Relaxed structures from a DFT study of Pt on Si's site at the perfect 60° dislocation in Si (Fd-3m)

They can include metastable forms and reference structures, such as a clean host or a free molecule. Learned potentials proposed many of the starting structures, and made any amorphous part.

The defect in the dipole's cell (PtSi575), relaxed in r2SCAN:
576
Lattice="18.2425 -18.9558 -1.0481 21.6862 18.9558 0.6063 0 0 15.3992" pbc="T T T"
Si 23.815 -0.394 -0.153
Si 17.627 -2.763 -0.057
Si 25.945 0.461 -0.132
Si 19.816 -16.203 -0.001
Si 22.103 -15.404 0.016
Si 15.477 -3.601 0.007
Si 22.111 -3.555 -0.025
Si 24.321 -2.731 0
Si 15.46 -15.433 0.053
Si 15.63 -13.082 0.121
Si 22.272 -13.035 0.066
Si 17.838 -12.252 0.079
Si 24.547 -12.271 0.111
Si 17.888 -9.892 0.1
Si 24.594 -9.875 0.11
Si 20.1 -9.085 0.079
Si 13.494 -6.839 0.139
Si 20.05 -6.721 0.051
Si 26.844 -6.645 0.128
Si 15.637 -5.955 0.083
Si 22.262 -5.922 0.053
Si 11.297 -3.182 0.139
Si 13.528 -9.16 0.164
Si 26.851 -9.073 0.171
Si 29.096 -5.754 0.192
Si 29.096 -3.296 0.152
Si 11.325 -9.894 0.328
Si 31.533 -2.626 0.348
Si 10.892 -0.933 0.329
Si 32.196 -0.309 0.421
Si 9.125 -6.15 0.471
Si 38.787 -0.427 0.501
Si 34.477 0.405 0.498
Si 6.911 -6.797 0.591
Si 9.142 -3.863 0.58
Si 4.99 -2.75 0.748
Si 34.919 2.741 0.712
Si 30.559 3.861 0.728
Si 32.998 6.752 0.861
Si 5.433 -0.414 0.962
Si 7.708 0.308 1.034
Si 1.139 0.409 0.965
Si 30.774 6.129 0.974
Si 8.4 2.617 1.131
Si 28.596 9.851 1.118
Si 29.045 0.839 1.315
Si 10.845 3.289 1.345
Si 10.843 5.743 1.3
Si 26.477 6.724 1.262
Si 13.088 9.06 1.32
Si 26.417 9.065 1.273
Si 24.305 13.058 1.34
Si 17.683 5.91 1.442
Si 24.308 5.925 1.413
Si 13.097 6.634 1.366
Si 19.895 6.706 1.441
Si 19.841 9.069 1.405
Si 15.344 9.862 1.378
Si 22.053 9.871 1.378
Si 22.098 12.231 1.392
Si 15.389 12.258 1.372
Si 17.664 13.019 1.411
Si 24.458 15.411 1.41
Si 15.63 2.724 1.505
Si 17.841 3.545 1.528
Si 24.487 3.575 1.516
Si 17.828 15.388 1.456
Si 20.115 16.185 1.469
Si 22.332 2.744 1.568
Si 28.506 3.018 1.614
Si 13.976 -0.459 1.678
Si 20.535 -0.416 1.745
Si 16.116 0.386 1.672
Si 27.144 -0.349 1.797
Si 22.709 0.401 1.763
Si 18.748 -15.403 1.934
Si 18.756 -3.571 1.884
Si 14.376 -2.81 1.926
Si 20.941 -2.763 1.878
Si 16.508 -16.24 1.951
Si 18.925 -13.043 1.992
Si 21.164 -12.242 1.991
Si 21.216 -9.874 2.003
Si 16.79 -9.101 2.029
Si 23.454 -9.086 2.024
Si 16.736 -6.747 2.008
Si 23.415 -6.707 1.99
Si 18.921 -5.931 1.968
Si 25.648 -5.895 2.032
Si 12.364 -3.909 2.043
Si 25.534 -3.514 1.958
Si 27.776 -2.643 2.023
Si 14.566 -12.264 2.051
Si 14.604 -9.928 2.084
Si 27.975 -9.921 2.115
Si 30.229 -6.618 2.142
Si 12.432 -6.192 2.116
Si 32.519 -5.879 2.244
Si 10.23 -9.167 2.293
Si 32.639 -3.491 2.277
Si 34.985 -2.762 2.341
Si 31.198 0.683 2.288
Si 10.227 -6.867 2.357
Si 35.484 -0.429 2.418
Si 37.758 0.378 2.442
Si 5.865 -5.97 2.538
Si 8.124 -2.955 2.54
Si 5.937 -3.643 2.639
Si 31.609 2.972 2.638
Si 33.856 3.628 2.616
Si 10.845 -0.899 2.775
Si 34.043 5.948 2.754
Si 2.186 -0.403 2.888
Si 4.475 0.403 2.929
Si 8.566 -0.673 2.954
Si 4.952 2.74 2.987
Si 29.699 6.824 2.961
Si 29.691 9.127 3.021
Si 7.3 3.463 3.057
Si 7.42 5.855 3.092
Si 27.532 6.05 3.238
Si 9.71 6.598 3.201
Si 11.964 9.903 3.227
Si 25.324 9.901 3.195
Si 25.351 12.235 3.24
Si 12.153 2.623 3.326
Si 14.289 5.876 3.313
Si 23.197 6.724 3.329
Si 16.484 9.07 3.313
Si 23.142 9.076 3.296
Si 18.723 9.857 3.328
Si 18.774 12.225 3.333
Si 21.015 13.024 3.327
Si 14.401 3.493 3.393
Si 21.013 5.913 3.374
Si 16.524 6.69 3.353
Si 21.189 15.385 3.382
Si 23.432 16.215 3.362
Si 12.69 0.303 3.505
Si 19 2.747 3.478
Si 25.515 2.781 3.49
Si 21.185 3.555 3.467
Si 27.58 3.741 3.547
Si 17.222 -0.425 3.641
Si 19.384 0.399 3.64
Si 23.914 -0.4 3.711
Si 26.08 0.473 3.726
Si 19.821 -16.203 3.845
Si 22.105 -3.56 3.825
Si 17.636 -2.769 3.8
Si 15.427 -15.432 3.865
Si 22.102 -15.398 3.862
Si 22.27 -13.032 3.914
Si 17.835 -12.256 3.924
Si 17.884 -9.895 3.947
Si 20.097 -9.089 3.926
Si 20.047 -6.724 3.897
Si 15.639 -5.959 3.938
Si 22.26 -5.928 3.902
Si 15.489 -3.603 3.852
Si 11.221 -3 3.853
Si 24.319 -2.748 3.854
Si 15.622 -13.08 3.954
Si 24.544 -12.27 3.958
Si 24.592 -9.877 3.958
Si 13.54 -9.185 4.044
Si 26.848 -9.079 4.021
Si 13.511 -6.874 4.043
Si 26.837 -6.655 3.979
Si 29.09 -5.769 4.042
Si 29.078 -3.322 3.999
Si 11.333 -9.906 4.184
Si 31.505 -2.649 4.188
Si 32.082 -0.319 4.221
Si 9.136 -6.098 4.31
Si 34.409 0.407 4.319
Si 6.922 -6.756 4.435
Si 9.136 -3.799 4.405
Si 38.799 -0.435 4.353
Si 34.866 2.744 4.504
Si 5.014 -2.752 4.612
Si 30.773 3.78 4.719
Si 33.007 6.742 4.718
Si 1.129 0.411 4.808
Si 30.793 6.079 4.841
Si 5.531 -0.426 4.852
Si 7.877 0.287 4.972
Si 8.433 2.624 4.992
Si 28.596 9.892 4.97
Si 26.415 6.869 5.124
Si 26.389 9.175 5.122
Si 10.861 3.297 5.205
Si 10.85 5.748 5.155
Si 13.101 6.635 5.218
Si 13.091 9.061 5.172
Si 15.347 9.859 5.23
Si 22.052 9.876 5.228
Si 22.099 12.235 5.244
Si 15.393 12.251 5.224
Si 24.312 13.051 5.192
Si 17.677 5.908 5.294
Si 24.293 5.941 5.256
Si 19.89 6.705 5.293
Si 19.839 9.07 5.256
Si 17.668 13.013 5.262
Si 17.834 15.379 5.306
Si 24.473 15.408 5.269
Si 20.117 16.179 5.317
Si 15.617 2.725 5.353
Si 22.282 2.749 5.421
Si 28.726 2.97 5.398
Si 17.832 3.541 5.381
Si 24.421 3.584 5.392
Si 13.845 -0.502 5.501
Si 16.011 0.376 5.508
Si 20.548 -0.418 5.576
Si 22.71 0.407 5.578
Si 18.76 -3.574 5.739
Si 20.942 -2.764 5.73
Si 27.239 -0.329 5.711
Si 16.494 -16.234 5.771
Si 18.741 -15.406 5.77
Si 18.922 -13.045 5.839
Si 21.163 -12.244 5.841
Si 23.414 -6.709 5.841
Si 18.929 -5.932 5.819
Si 12.293 -3.737 5.807
Si 25.537 -3.513 5.811
Si 14.38 -2.811 5.764
Si 14.593 -12.276 5.907
Si 14.629 -9.95 5.944
Si 21.214 -9.875 5.853
Si 16.8 -9.097 5.88
Si 23.454 -9.088 5.875
Si 16.746 -6.743 5.859
Si 12.388 -6.062 5.932
Si 25.649 -5.895 5.884
Si 27.784 -2.646 5.877
Si 27.975 -9.919 5.967
Si 30.229 -6.617 5.994
Si 10.24 -9.142 6.133
Si 32.519 -5.876 6.091
Si 32.639 -3.487 6.12
Si 10.222 -6.84 6.197
Si 34.985 -2.76 6.182
Si 35.467 -0.424 6.238
Si 31.373 0.648 6.221
Si 37.75 0.381 6.275
Si 5.882 -5.958 6.398
Si 8.186 -2.95 6.415
Si 29.094 0.859 6.425
Si 5.982 -3.628 6.505
Si 34.001 3.625 6.502
Si 31.817 2.937 6.57
Si 34.073 5.951 6.608
Si 2.162 -0.403 6.722
Si 4.432 0.413 6.741
Si 4.946 2.744 6.83
Si 29.708 6.855 6.793
Si 8.769 -0.726 6.912
Si 7.296 3.477 6.899
Si 7.418 5.864 6.938
Si 29.701 9.154 6.86
Si 27.502 6.19 7.045
Si 27.56 3.911 7.139
Si 9.709 6.603 7.05
Si 11.964 9.904 7.078
Si 25.319 9.923 7.078
Si 25.359 12.255 7.108
Si 12.159 2.595 7.188
Si 14.288 5.87 7.168
Si 21.014 5.916 7.227
Si 16.523 6.687 7.208
Si 23.197 6.732 7.183
Si 16.484 9.068 7.166
Si 23.141 9.085 7.15
Si 18.723 9.855 7.182
Si 18.772 12.223 7.188
Si 21.012 13.022 7.18
Si 21.18 15.383 7.234
Si 23.419 16.211 7.208
Si 18.992 2.747 7.334
Si 25.56 2.795 7.301
Si 14.403 3.485 7.252
Si 21.171 3.556 7.333
Si 12.756 0.28 7.43
Si 17.222 -0.419 7.457
Si 23.824 -0.401 7.543
Si 19.398 0.399 7.472
Si 25.964 0.445 7.543
Si 17.629 -2.761 7.644
Si 19.806 -16.205 7.694
Si 15.501 -15.434 7.733
Si 22.097 -15.406 7.713
Si 15.479 -3.596 7.707
Si 22.107 -3.56 7.676
Si 24.315 -2.739 7.7
Si 15.64 -13.082 7.815
Si 22.269 -13.037 7.766
Si 17.844 -12.251 7.776
Si 24.545 -12.273 7.811
Si 17.891 -9.891 7.798
Si 24.593 -9.877 7.81
Si 20.101 -9.086 7.778
Si 13.502 -6.83 7.838
Si 20.049 -6.723 7.751
Si 26.842 -6.649 7.83
Si 15.643 -5.949 7.783
Si 22.261 -5.926 7.754
Si 11.3 -3.176 7.839
Si 13.543 -9.147 7.863
Si 26.849 -9.076 7.873
Si 29.095 -5.758 7.895
Si 29.094 -3.304 7.854
Si 11.345 -9.876 8.027
Si 31.538 -2.641 8.045
Si 10.893 -0.928 8.03
Si 32.233 -0.337 8.136
Si 9.129 -6.139 8.172
Si 38.782 -0.425 8.209
Si 34.507 0.392 8.203
Si 6.915 -6.781 8.293
Si 9.145 -3.854 8.281
Si 4.988 -2.748 8.448
Si 34.98 2.725 8.377
Si 30.813 3.854 8.524
Si 33.032 6.775 8.556
Si 5.431 -0.413 8.662
Si 7.707 0.308 8.735
Si 1.136 0.406 8.667
Si 30.818 6.136 8.672
Si 8.398 2.618 8.832
Si 28.598 9.87 8.826
Si 29.052 0.916 8.859
Si 28.667 3.17 8.979
Si 10.845 3.289 9.046
Si 10.843 5.743 9.001
Si 26.428 6.847 9.011
Si 13.089 9.061 9.023
Si 26.394 9.156 8.996
Si 17.684 5.912 9.147
Si 24.298 5.94 9.107
Si 13.097 6.634 9.069
Si 19.897 6.706 9.149
Si 19.841 9.07 9.11
Si 15.345 9.863 9.082
Si 22.053 9.873 9.085
Si 22.097 12.233 9.096
Si 15.39 12.259 9.077
Si 17.665 13.021 9.114
Si 24.305 13.057 9.052
Si 24.457 15.411 9.116
Si 15.636 2.727 9.214
Si 17.848 3.547 9.245
Si 24.458 3.588 9.22
Si 17.827 15.39 9.16
Si 20.114 16.186 9.17
Si 22.312 2.751 9.27
Si 13.978 -0.456 9.379
Si 20.545 -0.411 9.444
Si 16.117 0.388 9.374
Si 27.191 -0.281 9.493
Si 22.721 0.41 9.46
Si 18.749 -15.402 9.636
Si 18.76 -3.566 9.585
Si 14.379 -2.806 9.627
Si 20.945 -2.758 9.579
Si 16.511 -16.239 9.655
Si 18.925 -13.041 9.693
Si 14.586 -12.257 9.749
Si 21.165 -12.239 9.692
Si 21.219 -9.87 9.704
Si 16.8 -9.095 9.729
Si 23.457 -9.079 9.725
Si 16.741 -6.742 9.709
Si 23.422 -6.698 9.691
Si 18.925 -5.926 9.669
Si 25.656 -5.879 9.731
Si 12.366 -3.904 9.743
Si 25.547 -3.492 9.656
Si 27.787 -2.599 9.717
Si 14.617 -9.921 9.784
Si 27.974 -9.92 9.817
Si 30.227 -6.613 9.847
Si 12.438 -6.186 9.816
Si 31.18 0.712 9.947
Si 10.241 -9.157 9.989
Si 32.517 -5.873 9.951
Si 32.633 -3.484 9.987
Si 34.98 -2.759 10.046
Si 10.232 -6.859 10.056
Si 35.474 -0.425 10.143
Si 5.864 -5.964 10.242
Si 8.124 -2.953 10.242
Si 37.752 0.381 10.154
Si 5.937 -3.638 10.341
Si 31.837 2.93 10.339
Si 34.019 3.62 10.312
Si 34.071 5.95 10.447
Si 10.845 -0.897 10.476
Si 2.184 -0.401 10.592
Si 4.473 0.403 10.631
Si 29.726 6.832 10.648
Si 8.566 -0.671 10.655
Si 4.945 2.741 10.688
Si 29.704 9.134 10.718
Si 7.295 3.463 10.758
Si 7.419 5.856 10.793
Si 27.624 3.775 10.924
Si 27.547 6.091 10.905
Si 9.709 6.599 10.902
Si 11.962 9.906 10.929
Si 25.322 9.911 10.94
Si 12.153 2.623 11.028
Si 14.29 5.876 11.015
Si 23.207 6.721 11.041
Si 16.484 9.071 11.016
Si 23.145 9.075 11.004
Si 18.724 9.858 11.032
Si 18.773 12.227 11.037
Si 25.35 12.243 10.963
Si 21.014 13.026 11.031
Si 14.401 3.493 11.097
Si 21.023 5.913 11.082
Si 16.525 6.69 11.056
Si 21.187 15.387 11.085
Si 23.431 16.216 11.068
Si 12.69 0.304 11.206
Si 19.03 2.752 11.195
Si 25.568 2.815 11.165
Si 21.225 3.559 11.201
Si 17.228 -0.42 11.34
Si 19.393 0.402 11.341
Si 23.939 -0.378 11.407
Si 26.103 0.514 11.422
Si 22.117 -3.547 11.525
Si 17.639 -2.764 11.5
Si 19.814 -16.199 11.552
Si 15.455 -15.433 11.59
Si 22.098 -15.396 11.566
Si 22.27 -13.029 11.616
Si 17.838 -12.253 11.627
Si 17.889 -9.891 11.649
Si 20.102 -9.083 11.628
Si 20.054 -6.717 11.598
Si 15.643 -5.954 11.639
Si 22.267 -5.916 11.602
Si 15.492 -3.6 11.552
Si 11.221 -2.999 11.553
Si 24.333 -2.726 11.552
Si 15.626 -13.078 11.66
Si 24.544 -12.266 11.658
Si 24.593 -9.872 11.658
Si 13.548 -9.179 11.742
Si 26.849 -9.071 11.722
Si 13.515 -6.869 11.742
Si 26.84 -6.644 11.679
Si 29.087 -5.751 11.744
Si 29.078 -3.293 11.7
Si 11.343 -9.9 11.88
Si 31.493 -2.619 11.893
Si 31.995 -0.267 11.935
Si 9.137 -6.099 12.01
Si 34.363 0.418 12.033
Si 6.923 -6.757 12.133
Si 9.136 -3.8 12.106
Si 38.797 -0.432 12.06
Si 34.907 2.739 12.243
Si 5.014 -2.751 12.315
Si 30.928 3.777 12.32
Si 33.026 6.749 12.407
Si 1.127 0.415 12.511
Si 30.818 6.079 12.527
Si 5.532 -0.425 12.553
Si 7.877 0.287 12.672
Si 8.431 2.624 12.692
Si 28.603 9.892 12.665
Si 28.801 3.175 12.776
Si 26.418 9.123 12.84
Si 10.858 3.297 12.904
Si 10.849 5.747 12.854
Si 13.1 6.636 12.918
Si 26.477 6.798 12.864
Si 13.09 9.061 12.872
Si 15.345 9.86 12.931
Si 22.054 9.872 12.934
Si 22.1 12.233 12.947
Si 15.392 12.254 12.927
Si 24.311 13.054 12.908
Si 17.681 5.906 12.996
Si 24.326 5.935 12.96
Si 19.895 6.703 12.998
Si 19.841 9.068 12.958
Si 17.665 13.016 12.964
Si 17.83 15.382 13.009
Si 24.473 15.411 12.976
Si 20.114 16.182 13.019
Si 15.621 2.724 13.054
Si 22.395 2.767 13.147
Si 17.839 3.539 13.084
Si 24.576 3.597 13.147
Si 13.845 -0.504 13.2
Si 16.012 0.375 13.207
Si 20.56 -0.406 13.273
Si 22.726 0.416 13.276
Si 18.766 -3.567 13.438
Si 20.949 -2.755 13.428
Si 27.252 -0.234 13.438
Si 16.493 -16.233 13.501
Si 18.741 -15.402 13.486
Si 18.923 -13.041 13.544
Si 21.165 -12.238 13.543
Si 23.426 -6.691 13.541
Si 18.932 -5.927 13.519
Si 12.291 -3.741 13.507
Si 25.562 -3.471 13.51
Si 14.378 -2.814 13.464
Si 14.59 -12.272 13.61
Si 14.628 -9.947 13.646
Si 21.22 -9.868 13.554
Si 16.801 -9.094 13.581
Si 23.46 -9.075 13.575
Si 16.748 -6.74 13.559
Si 12.385 -6.067 13.632
Si 25.663 -5.865 13.583
Si 27.81 -2.569 13.582
Si 27.975 -9.916 13.665
Si 30.228 -6.611 13.691
Si 10.235 -9.156 13.828
Si 32.516 -5.866 13.79
Si 32.632 -3.472 13.82
Si 10.219 -6.851 13.895
Si 34.98 -2.753 13.885
Si 35.447 -0.413 13.939
Si 31.274 0.727 13.944
Si 37.739 0.385 13.978
Si 5.883 -5.963 14.098
Si 8.186 -2.953 14.114
Si 5.982 -3.632 14.205
Si 28.993 1.113 14.216
Si 33.984 3.639 14.217
Si 31.789 2.979 14.285
Si 34.067 5.96 14.311
Si 2.165 -0.398 14.421
Si 4.435 0.414 14.441
Si 4.948 2.746 14.53
Si 29.694 6.831 14.471
Si 8.769 -0.729 14.612
Si 7.297 3.478 14.598
Si 7.418 5.865 14.637
Si 29.695 9.137 14.55
Si 27.569 5.916 14.72
Si 9.709 6.605 14.749
Si 23.15 9.074 14.849
Si 11.963 9.908 14.776
Si 25.337 9.891 14.78
Si 25.367 12.232 14.809
Si 12.156 2.592 14.885
Si 14.398 3.482 14.947
Pt 27.971 3.624 14.853
Si 14.286 5.868 14.865
Si 21.027 5.912 14.927
Si 16.521 6.685 14.905
Si 23.214 6.721 14.884
Si 16.482 9.066 14.864
Si 18.721 9.854 14.88
Si 18.771 12.223 14.886
Si 21.01 13.022 14.879
Si 21.18 15.383 14.932
Si 23.418 16.219 14.908
Si 19.015 2.746 15.028
Si 21.204 3.552 15.026
Si 12.754 0.277 15.128
Si 25.781 2.854 15.099
Si 17.223 -0.42 15.154
Si 19.4 0.398 15.169
